Relaxed crystal structures

CsLa(SO4)2 (P21/c), relaxed in r2SCAN:
{"group": "P2_1/c", "cell": {"a": 7.976, "b": 5.522, "c": 18.757, "beta": 113.57}, "sites": [["Cs", "4e", 0.0221, 0.2308, 0.3848], ["La", "4e", 0.4945, 0.6868, 0.3632], ["S", "4e", 0.2966, 0.2332, 0.2535], ["S", "4e", 0.3482, 0.7568, 0.5213], ["O", "4e", 0.2153, 0.0556, 0.7766], ["O", "4e", 0.2224, 0.2111, 0.1679], ["O", "4e", 0.2393, 0.5628, 0.5374], ["O", "4e", 0.2639, 0.009, 0.2885], ["O", "4e", 0.2999, 0.7209, 0.9369], ["O", "4e", 0.3112, 0.508, 0.0505], ["O", "4e", 0.457, 0.1883, 0.9369], ["O", "4e", 0.4983, 0.2192, 0.7809]]}

CsLaW2O8 (P4/nnc), relaxed in r2SCAN:
{"group": "P4/nnc", "origin": 1, "cell": {"a": 6.566, "c": 9.677}, "sites": [["La", "2a", 0, 0, 0], ["Cs", "2b", 0, 0, 0.5], ["W", "4d", 0.5, 0, 0.25], ["O", "16k", 0.3046, 0.1003, 0.1422]]}

CsLaW2O8 (P-3m1), relaxed in r2SCAN:
{"group": "P-3m1", "cell": {"a": 6.176, "c": 8.349}, "sites": [["Cs", "1a", 0, 0, 0], ["La", "1b", 0, 0, 0.5], ["W", "2d", "1/3", "2/3", 0.2499], ["O", "2d", "1/3", "2/3", 0.0417], ["O", "6i", 0.1749, 0.8251, 0.3197]]}

LaAsO4 (P21/c), relaxed in r2SCAN:
{"group": "P2_1/n", "cell": {"a": 7.034, "b": 7.234, "c": 6.777, "beta": 104.61}, "sites": [["La", "4e", 0.2823, 0.1544, 0.0994], ["As", "4e", 0.3042, 0.1632, 0.6136], ["O", "4e", 0.2529, -0.002, 0.432], ["O", "4e", 0.3898, 0.3403, 0.4965], ["O", "4e", 0.4826, 0.1086, 0.8242], ["O", "4e", 0.1195, 0.2142, 0.7208]]}

CsLaW2O8 (R-3), relaxed in r2SCAN:
{"group": "R-3", "cell": {"a": 6.2, "c": 43.157}, "sites": [["Cs", "3a", 0, 0, 0], ["Cs", "3b", 0, 0, 0.5], ["La", "6c", 0, 0, 0.4036], ["W", "6c", 0, 0, 0.701], ["W", "6c", 0, 0, 0.1171], ["O", "6c", 0, 0, 0.66], ["O", "6c", 0, 0, 0.1573], ["O", "18f", 0.3951, 0.3321, 0.0479], ["O", "18f", 0.1172, 0.3155, 0.1043]]}

CsLa(SeO4)2 (P21/c), relaxed in r2SCAN:
{"group": "P2_1/c", "cell": {"a": 7.983, "b": 5.76, "c": 19.533, "beta": 114.21}, "sites": [["Cs", "4e", 0.0167, 0.232, 0.3854], ["La", "4e", 0.4925, 0.6928, 0.3614], ["Se", "4e", 0.2927, 0.2399, 0.2542], ["Se", "4e", 0.3548, 0.7535, 0.5239], ["O", "4e", 0.2012, 0.468, 0.2766], ["O", "4e", 0.2146, 0.2103, 0.1625], ["O", "4e", 0.2609, 1.0011, 0.2929], ["O", "4e", 0.515, 0.3037, 0.2828], ["O", "4e", 0.2313, 0.5414, 0.536], ["O", "4e", 0.3121, 0.7996, 0.4352], ["O", "4e", 0.3111, -0.0015, 0.5573], ["O", "4e", 0.5676, 0.6663, 0.5726]]}
